Relaxed structures from a DFT study of these cases:
- the reaction Hf(CH3)3* + F* + CH4(g) → Hf(CH3)4* + HF(g) at a top Hf atom (originally bonded to 6 F) on amorphous HfF4
- the reaction Hf(CH3)4* → Hf vacancy + Hf(CH3)4(g) at a top Hf atom (originally bonded to 6 F) on amorphous HfF4
- the reaction Hf* + 4 F* → Hf vacancy + HfF4(g) at a top Hf atom (originally bonded to 6 F) on amorphous HfF4
- the reaction Hf* + 4 F* + 4 CH4(g) → Hf vacancy + Hf(CH3)4(g) + 4 HF(g) at a top Hf atom (originally bonded to 6 F) on amorphous HfF4
- the reaction Hf(CH3)3* + F* + Al(CH3)3(g) → Hf(CH3)4* + AlF(CH3)2(g) at a top Hf atom (originally bonded to 6 F) on amorphous HfF4
- the reaction Hf* + 4 F* + 4 Al(CH3)3(g) → Hf vacancy + Hf(CH3)4(g) + 4 AlF(CH3)2(g) at a top Hf atom (originally bonded to 6 F) on amorphous HfF4
- a top Hf atom (originally bonded to 6 F) carrying 3 CH3 (the surface has 3 F fewer) on amorphous HfF4
- a top Hf atom (originally bonded to 6 F) carrying 4 CH3 (the surface has 4 F fewer) on amorphous HfF4

They can include metastable forms and reference structures, such as a clean host or a free molecule. Learned potentials proposed many of the starting structures, and made any amorphous part.

A slab (C4F80H12Hf21), relaxed in r2SCAN+rVV10 with the first 41 atoms held:
117
Lattice="11.8 0 0 0 11.8 0 0 0 30" pbc="T T F"
F 5.717 9.584 6
F 1.492 7.548 6.907
F 9.397 2.659 7.144
F 1.214 11.111 7.293
F 5.964 4.958 7.647
F 2.848 3.16 7.697
F 9.274 11.02 7.718
F 5.382 11.571 7.737
F 3.58 6.214 7.822
F 3.494 8.928 7.803
Hf 5.394 9.531 7.841
F 5.854 7.575 8.051
F 11.416 1.073 8.326
F 5.754 2.096 8.572
F 0.294 3.442 8.555
F 7.288 9.639 8.612
F 8.407 6.707 8.658
Hf 2.073 7.484 8.687
Hf 10.201 2.698 8.822
F 10.072 4.825 8.817
F 11.653 7.276 8.796
F 3.118 0.094 8.944
F 1.584 5.478 9.087
Hf 5.205 5.897 9.073
Hf 1.021 11.507 9.11
F 1.482 9.423 9.271
Hf 2.189 3.504 9.42
Hf 8.826 10.73 9.517
Hf 5.036 0.693 9.615
F 9.318 0.978 9.594
F 9.474 8.8 9.646
Hf 9.971 6.732 9.745
F 4.931 10.3 9.732
F 11.016 10.793 9.744
F 8.427 3.249 9.844
F 3.878 7.447 9.807
F 1.375 1.622 9.867
F 7.02 11.754 9.894
F 3.743 4.77 10.005
F 3.712 2.307 10.123
F 6.196 4.356 10.172
F 6.274 6.839 10.543
F 1.655 7.319 10.837
F 10.868 2.788 10.884
F 10.915 5.328 10.993
F 6.02 1.889 11.103
F 1.732 11.208 11.129
F 1.286 3.935 11.31
F 8.67 6.6 11.312
F 11.047 7.714 11.351
F 4.14 0.279 11.471
Hf 7.317 3.368 11.535
F 7.444 8.871 11.545
F 9.018 11.036 11.592
F 8.414 1.638 12.016
F 11.289 0.321 12.136
F 9.11 4.056 12.206
F 6.851 5.134 12.41
Hf 11.29 4.031 12.529
Hf 7.004 7.253 12.498
F 2.375 9.233 12.457
F 4.967 7.124 12.65
Hf 0.88 7.832 12.59
Hf 2.904 11.203 12.798
F 11.458 9.432 12.886
F 4.687 10.17 12.858
F 2.337 1.403 13.038
F 0.336 5.96 13.017
Hf 9.672 0.479 13.126
F 4.218 4.425 13.333
F 10.562 2.352 13.434
F 6.596 2.78 13.374
F 2.544 6.84 13.433
F 1.147 3.495 13.73
F 8.514 6.806 13.83
F 4.53 1.396 13.916
F 6.694 8.78 13.926
F 1.234 11.029 13.932
F 9.453 10.455 14.04
F 6.61 11.549 14.042
F 10.398 4.817 14.148
Hf 3.085 2.886 14.349
F 6.176 6.242 14.5
Hf 4.185 6.257 14.509
F 8.4 1.249 14.629
H 8.168 3.654 14.606
F 0.926 8.419 14.61
F 10.909 0.275 14.833
H 10.345 7.655 14.762
F 4.238 8.35 14.822
F 3.471 10.84 14.78
Hf 5.405 10.078 14.887
Hf 11.397 10.063 14.953
Hf 6.417 1.65 15.16
F 2.823 4.754 15.199
F 4.895 3.047 15.533
C 7.922 3.97 15.612
C 10.168 8.296 15.633
Hf 9.048 5.895 15.743
F 2.393 2.003 15.837
H 6.884 4.242 15.796
H 9.107 8.534 15.752
F 5.331 0.066 15.991
H 8.363 3.343 16.383
H 11.772 5.569 16.393
F 4.34 6.338 16.386
H 10.625 7.887 16.534
F 6.209 9.413 16.456
F 0.323 10.367 16.654
C 10.823 5.313 16.875
F 6.996 1.618 16.95
H 10.805 4.218 16.964
H 6.822 6.894 17.117
C 7.829 6.575 17.409
H 10.835 5.72 17.891
H 8.274 7.395 17.983
H 7.702 5.735 18.104

A slab (C4F80H12Hf21), relaxed in r2SCAN+rVV10 with the first 41 atoms held:
117
Lattice="11.8 0 0 0 11.8 0 0 0 30" pbc="T T F"
F 5.717 9.584 6
F 1.492 7.548 6.907
F 9.397 2.659 7.144
F 1.214 11.111 7.293
F 5.964 4.958 7.647
F 2.848 3.16 7.697
F 9.274 11.02 7.718
F 5.382 11.571 7.737
F 3.58 6.214 7.822
F 3.494 8.928 7.803
Hf 5.394 9.531 7.841
F 5.854 7.575 8.051
F 11.416 1.073 8.326
F 5.754 2.096 8.572
F 0.294 3.442 8.555
F 7.288 9.639 8.612
F 8.407 6.707 8.658
Hf 2.073 7.484 8.687
Hf 10.201 2.698 8.822
F 10.072 4.825 8.817
F 11.653 7.276 8.796
F 3.118 0.094 8.944
F 1.584 5.478 9.087
Hf 5.205 5.897 9.073
Hf 1.021 11.507 9.11
F 1.482 9.423 9.271
Hf 2.189 3.504 9.42
Hf 8.826 10.73 9.517
Hf 5.036 0.693 9.615
F 9.318 0.978 9.594
F 9.474 8.8 9.646
Hf 9.971 6.732 9.745
F 4.931 10.3 9.732
F 11.016 10.793 9.744
F 8.427 3.249 9.844
F 3.878 7.447 9.807
F 1.375 1.622 9.867
F 7.02 11.754 9.894
F 3.743 4.77 10.005
F 3.712 2.307 10.123
F 6.196 4.356 10.172
F 6.272 6.869 10.544
F 1.548 7.397 10.843
F 10.855 2.799 10.866
F 10.897 5.327 10.975
F 6.035 1.91 11.113
F 1.786 11.242 11.111
F 1.302 3.857 11.318
F 8.659 6.542 11.315
F 10.929 7.75 11.372
F 4.231 0.207 11.494
Hf 7.341 3.371 11.555
F 7.5 8.921 11.551
F 9.024 11.066 11.552
F 11.295 0.436 12.001
F 8.431 1.655 12.035
F 9.124 4.062 12.217
Hf 7.089 7.273 12.429
F 2.316 9.251 12.433
Hf 11.328 4.021 12.495
F 6.837 5.126 12.486
F 5.055 6.896 12.728
Hf 0.73 7.865 12.656
F 2.394 1.535 12.805
F 0.529 5.845 12.815
F 11.611 9.69 12.774
Hf 2.895 11.168 12.809
F 4.638 10.01 12.941
Hf 9.742 0.45 13.089
F 3.971 4.345 13.169
F 6.559 2.727 13.417
F 2.533 6.914 13.361
F 10.6 2.355 13.465
F 1.175 3.533 13.808
F 8.393 6.881 13.885
F 9.403 10.377 13.858
F 1.33 11.339 13.929
F 4.362 1.038 13.961
F 10.858 7.711 14.032
F 6.541 8.588 13.953
F 10.522 4.919 14.066
F 6.552 11.295 14.084
Hf 3.019 2.752 14.295
Hf 4.077 6.098 14.332
F 8.314 1.148 14.55
H 8.19 4.138 14.613
F 1.141 8.636 14.596
F 10.882 0.111 14.777
Hf 11.26 9.842 14.927
F 3.404 10.538 14.885
Hf 6.33 1.408 15.017
F 5.809 5.819 15.047
Hf 5.297 9.882 14.972
F 4.203 7.998 15.082
F 4.857 2.887 15.325
F 3.016 4.723 15.356
H 0.684 5.972 15.537
C 8.469 4.405 15.635
Hf 9.684 6.257 15.636
H 8.809 8.512 15.666
F 2.294 1.928 15.795
H 9.103 3.601 16.031
F 5.355 11.697 16.06
C 9.676 8.948 16.197
H 7.575 4.466 16.257
C 11.745 5.906 16.342
F 6.099 9.202 16.541
F 0.355 10.305 16.518
F 6.934 1.862 16.719
H 0.006 4.89 16.753
H 9.217 9.752 16.788
H 10.048 8.273 16.977
H 0.243 6.592 17.142
C 8.986 6.297 17.736
H 7.942 6.648 17.732
H 8.968 5.284 18.147
H 9.527 6.929 18.446

A slab (C4F80H12Hf21), relaxed in r2SCAN+rVV10 with the first 41 atoms held:
117
Lattice="11.8 0 0 0 11.8 0 0 0 30" pbc="T T F"
F 5.717 9.584 6
F 1.492 7.548 6.907
F 9.397 2.659 7.144
F 1.214 11.111 7.293
F 5.964 4.958 7.647
F 2.848 3.16 7.697
F 9.274 11.02 7.718
F 5.382 11.571 7.737
F 3.58 6.214 7.822
F 3.494 8.928 7.803
Hf 5.394 9.531 7.841
F 5.854 7.575 8.051
F 11.416 1.073 8.326
F 5.754 2.096 8.572
F 0.294 3.442 8.555
F 7.288 9.639 8.612
F 8.407 6.707 8.658
Hf 2.073 7.484 8.687
Hf 10.201 2.698 8.822
F 10.072 4.825 8.817
F 11.653 7.276 8.796
F 3.118 0.094 8.944
F 1.584 5.478 9.087
Hf 5.205 5.897 9.073
Hf 1.021 11.507 9.11
F 1.482 9.423 9.271
Hf 2.189 3.504 9.42
Hf 8.826 10.73 9.517
Hf 5.036 0.693 9.615
F 9.318 0.978 9.594
F 9.474 8.8 9.646
Hf 9.971 6.732 9.745
F 4.931 10.3 9.732
F 11.016 10.793 9.744
F 8.427 3.249 9.844
F 3.878 7.447 9.807
F 1.375 1.622 9.867
F 7.02 11.754 9.894
F 3.743 4.77 10.005
F 3.712 2.307 10.123
F 6.196 4.356 10.172
F 6.284 6.922 10.567
F 10.842 2.734 10.859
F 1.562 7.382 10.909
F 10.768 5.289 11.045
F 5.969 1.85 11.126
F 1.67 11.26 11.149
F 1.266 3.782 11.287
F 8.57 6.767 11.321
F 10.954 7.696 11.376
F 4.111 0.287 11.472
Hf 7.319 3.268 11.507
F 8.89 10.826 11.575
F 8.389 1.558 11.919
F 10.999 0.194 12.213
F 9.046 4.044 12.235
F 6.723 4.98 12.439
Hf 11.314 3.901 12.502
F 2.247 9.23 12.53
F 4.891 6.972 12.591
Hf 6.928 6.962 12.567
F 4.676 10.077 12.611
F 0.613 5.676 12.784
Hf 0.704 7.744 12.761
Hf 2.879 11.136 12.784
F 11.508 9.517 12.931
F 6.869 8.889 12.994
Hf 9.388 0.346 13.227
F 2.609 1.409 13.172
F 4.096 4.554 13.305
F 7.111 11.389 13.314
F 10.447 2.279 13.384
F 6.706 2.779 13.362
F 2.484 6.995 13.629
F 1.143 3.35 13.759
F 8.481 6.768 13.835
F 10.956 7.207 14.038
F 9.415 10.303 14.085
F 1.355 11.173 14.065
F 10.505 4.692 14.169
F 4.727 1.733 14.291
Hf 3.123 3.026 14.429
Hf 5.839 10.246 14.376
H 8.324 4.163 14.498
F 6.188 6.317 14.466
Hf 4.143 6.371 14.55
F 4.626 8.469 14.632
F 3.912 11.064 14.61
F 1.026 8.632 14.74
F 10.747 0.264 14.845
F 8.303 1.324 14.77
Hf 11.414 10.114 15.011
F 2.746 4.919 15.214
Hf 6.527 2.252 15.415
H 9.362 8.359 15.422
F 4.996 3.695 15.513
C 8.02 4.047 15.534
F 6.146 0.091 15.571
Hf 9.713 6.12 15.579
F 6.942 9.313 15.6
H 7.411 4.849 15.944
F 2.583 2.275 16.048
H 0.64 5.604 16.054
C 10.144 8.629 16.148
H 8.813 3.699 16.202
F 4.276 6.605 16.408
H 10.874 7.854 16.434
C 11.516 5.494 16.626
F 0.423 10.629 16.628
H 11.39 4.412 16.794
H 9.642 8.972 17.051
H 7.616 6.892 17.23
F 6.554 2.146 17.288
C 8.566 6.377 17.445
H 11.662 5.949 17.609
H 8.306 5.443 17.951
H 9.092 7.001 18.172

A slab (C4F80H12Hf21), relaxed in r2SCAN+rVV10 with the first 41 atoms held:
117
Lattice="11.8 0 0 0 11.8 0 0 0 30" pbc="T T F"
F 5.717 9.584 6
F 1.492 7.548 6.907
F 9.397 2.659 7.144
F 1.214 11.111 7.293
F 5.964 4.958 7.647
F 2.848 3.16 7.697
F 9.274 11.02 7.718
F 5.382 11.571 7.737
F 3.58 6.214 7.822
F 3.494 8.928 7.803
Hf 5.394 9.531 7.841
F 5.854 7.575 8.051
F 11.416 1.073 8.326
F 5.754 2.096 8.572
F 0.294 3.442 8.555
F 7.288 9.639 8.612
F 8.407 6.707 8.658
Hf 2.073 7.484 8.687
Hf 10.201 2.698 8.822
F 10.072 4.825 8.817
F 11.653 7.276 8.796
F 3.118 0.094 8.944
F 1.584 5.478 9.087
Hf 5.205 5.897 9.073
Hf 1.021 11.507 9.11
F 1.482 9.423 9.271
Hf 2.189 3.504 9.42
Hf 8.826 10.73 9.517
Hf 5.036 0.693 9.615
F 9.318 0.978 9.594
F 9.474 8.8 9.646
Hf 9.971 6.732 9.745
F 4.931 10.3 9.732
F 11.016 10.793 9.744
F 8.427 3.249 9.844
F 3.878 7.447 9.807
F 1.375 1.622 9.867
F 7.02 11.754 9.894
F 3.743 4.77 10.005
F 3.712 2.307 10.123
F 6.196 4.356 10.172
F 6.241 6.874 10.55
F 1.665 7.319 10.807
F 10.835 2.737 10.87
F 10.918 5.309 10.967
F 1.694 11.207 11.137
F 6.016 1.928 11.162
F 1.325 3.875 11.299
F 8.725 6.662 11.375
F 11.052 7.657 11.368
F 7.482 8.954 11.384
F 4.109 0.245 11.476
Hf 7.331 3.424 11.548
F 9.032 11.083 11.587
F 8.376 1.666 12.044
F 11.3 0.317 12.202
F 9.128 4.074 12.186
F 6.899 5.23 12.384
Hf 7.058 7.372 12.427
F 2.332 9.213 12.421
Hf 11.305 4.01 12.513
Hf 0.898 7.766 12.577
F 11.479 9.416 12.809
F 4.614 10.095 12.849
Hf 2.866 11.156 12.799
F 0.592 5.826 12.865
F 5.139 7.054 12.932
Hf 9.652 0.512 13.138
F 2.262 1.293 13.105
F 3.957 4.399 13.283
F 2.63 6.942 13.439
F 10.516 2.368 13.475
F 6.729 2.992 13.496
F 1.092 3.41 13.745
F 4.544 1.512 13.775
H 10.13 6.098 13.812
F 6.724 8.968 13.757
F 6.5 11.64 13.881
F 9.383 10.455 14.008
F 8.128 6.955 14.062
F 1.245 10.844 14.068
Hf 3.01 2.858 14.344
C 10.399 5.139 14.257
F 8.344 1.249 14.638
H 9.519 4.615 14.631
F 0.797 8.271 14.591
Hf 4.093 6.192 14.68
F 10.913 0.19 14.816
Hf 5.474 10.125 14.849
F 3.577 11.005 14.772
F 5.847 5.491 14.859
Hf 11.295 9.954 14.85
Hf 6.327 1.702 15.035
H 11.168 5.246 15.026
F 4.431 8.386 14.95
F 10.125 8.33 15.121
F 2.738 4.686 15.285
F 4.79 3.026 15.516
F 2.359 1.931 15.84
F 5.492 0.158 16.039
Hf 9.072 6.674 16.231
F 6.572 9.651 16.31
F 3.806 6.565 16.503
F 7.087 2.427 16.587
F 0.037 10.097 16.635
H 6.33 7.319 16.656
H 9.268 3.931 16.836
H 6.719 5.662 17.147
C 7.095 6.689 17.106
H 10.764 4.725 17.347
C 9.678 4.85 17.27
C 9.914 7.9 17.821
H 11.003 7.984 17.761
H 9.507 8.919 17.794
H 7.225 7.033 18.138
H 9.287 4.923 18.291
H 9.664 7.474 18.796

A slab (C4F80H12Hf21), relaxed in r2SCAN+rVV10 with the first 41 atoms held:
117
Lattice="11.8 0 0 0 11.8 0 0 0 30" pbc="T T F"
F 5.717 9.584 6
F 1.492 7.548 6.907
F 9.397 2.659 7.144
F 1.214 11.111 7.293
F 5.964 4.958 7.647
F 2.848 3.16 7.697
F 9.274 11.02 7.718
F 5.382 11.571 7.737
F 3.58 6.214 7.822
F 3.494 8.928 7.803
Hf 5.394 9.531 7.841
F 5.854 7.575 8.051
F 11.416 1.073 8.326
F 5.754 2.096 8.572
F 0.294 3.442 8.555
F 7.288 9.639 8.612
F 8.407 6.707 8.658
Hf 2.073 7.484 8.687
Hf 10.201 2.698 8.822
F 10.072 4.825 8.817
F 11.653 7.276 8.796
F 3.118 0.094 8.944
F 1.584 5.478 9.087
Hf 5.205 5.897 9.073
Hf 1.021 11.507 9.11
F 1.482 9.423 9.271
Hf 2.189 3.504 9.42
Hf 8.826 10.73 9.517
Hf 5.036 0.693 9.615
F 9.318 0.978 9.594
F 9.474 8.8 9.646
Hf 9.971 6.732 9.745
F 4.931 10.3 9.732
F 11.016 10.793 9.744
F 8.427 3.249 9.844
F 3.878 7.447 9.807
F 1.375 1.622 9.867
F 7.02 11.754 9.894
F 3.743 4.77 10.005
F 3.712 2.307 10.123
F 6.196 4.356 10.172
F 6.293 6.856 10.479
F 1.662 7.314 10.837
F 10.863 2.768 10.883
F 10.912 5.318 11
F 1.702 11.21 11.132
F 6.027 1.922 11.163
F 1.292 3.92 11.309
F 8.659 6.598 11.272
F 11.055 7.716 11.338
F 7.443 8.944 11.438
F 4.105 0.289 11.467
Hf 7.34 3.409 11.551
F 9.014 11.05 11.61
F 8.42 1.653 12.047
F 11.292 0.236 12.194
F 9.14 4.076 12.254
F 6.863 5.19 12.37
Hf 6.993 7.343 12.432
Hf 11.309 4.014 12.539
F 2.338 9.239 12.467
F 4.932 7.158 12.626
Hf 0.877 7.814 12.586
F 4.626 10.188 12.848
Hf 2.867 11.209 12.793
F 11.408 9.386 12.925
F 0.337 5.951 12.997
F 2.328 1.374 13.106
Hf 9.664 0.466 13.152
F 4.233 4.453 13.298
F 10.609 2.299 13.414
F 2.536 6.842 13.441
F 6.755 2.926 13.498
H 9.618 7.53 13.492
F 1.207 3.507 13.724
F 6.609 8.903 13.814
F 4.585 1.473 13.85
H 8.708 5.999 13.945
C 8.711 7.088 13.897
F 1.213 10.951 13.998
F 6.581 11.57 13.993
F 9.44 10.431 14.103
F 10.568 4.704 14.236
Hf 3.121 2.933 14.345
Hf 4.224 6.296 14.484
F 6.201 6.326 14.452
F 0.869 8.356 14.62
F 8.398 1.279 14.654
H 8.299 7.61 14.761
F 4.186 8.414 14.798
F 3.495 10.981 14.78
F 10.921 0.239 14.861
Hf 5.379 10.097 14.876
Hf 11.397 10.034 14.97
Hf 6.391 1.64 15.091
H 8.269 4.151 15.159
F 2.894 4.777 15.208
F 4.959 3.109 15.479
F 10.332 8.498 15.693
H 0.785 5.9 15.846
F 2.494 2.035 15.856
F 5.423 0.09 16.03
Hf 9.849 6.307 16.024
C 8.407 4.644 16.128
F 4.376 6.425 16.357
F 6.21 9.391 16.412
H 7.43 4.925 16.53
C 0.045 5.678 16.623
F 0.356 10.33 16.657
F 7.021 1.996 16.813
H 8.836 3.896 16.81
H 0.089 4.595 16.793
H 0.372 6.175 17.543
H 8.098 7.553 17.732
C 9.071 7.07 17.9
H 9.739 7.816 18.345
H 8.908 6.277 18.637
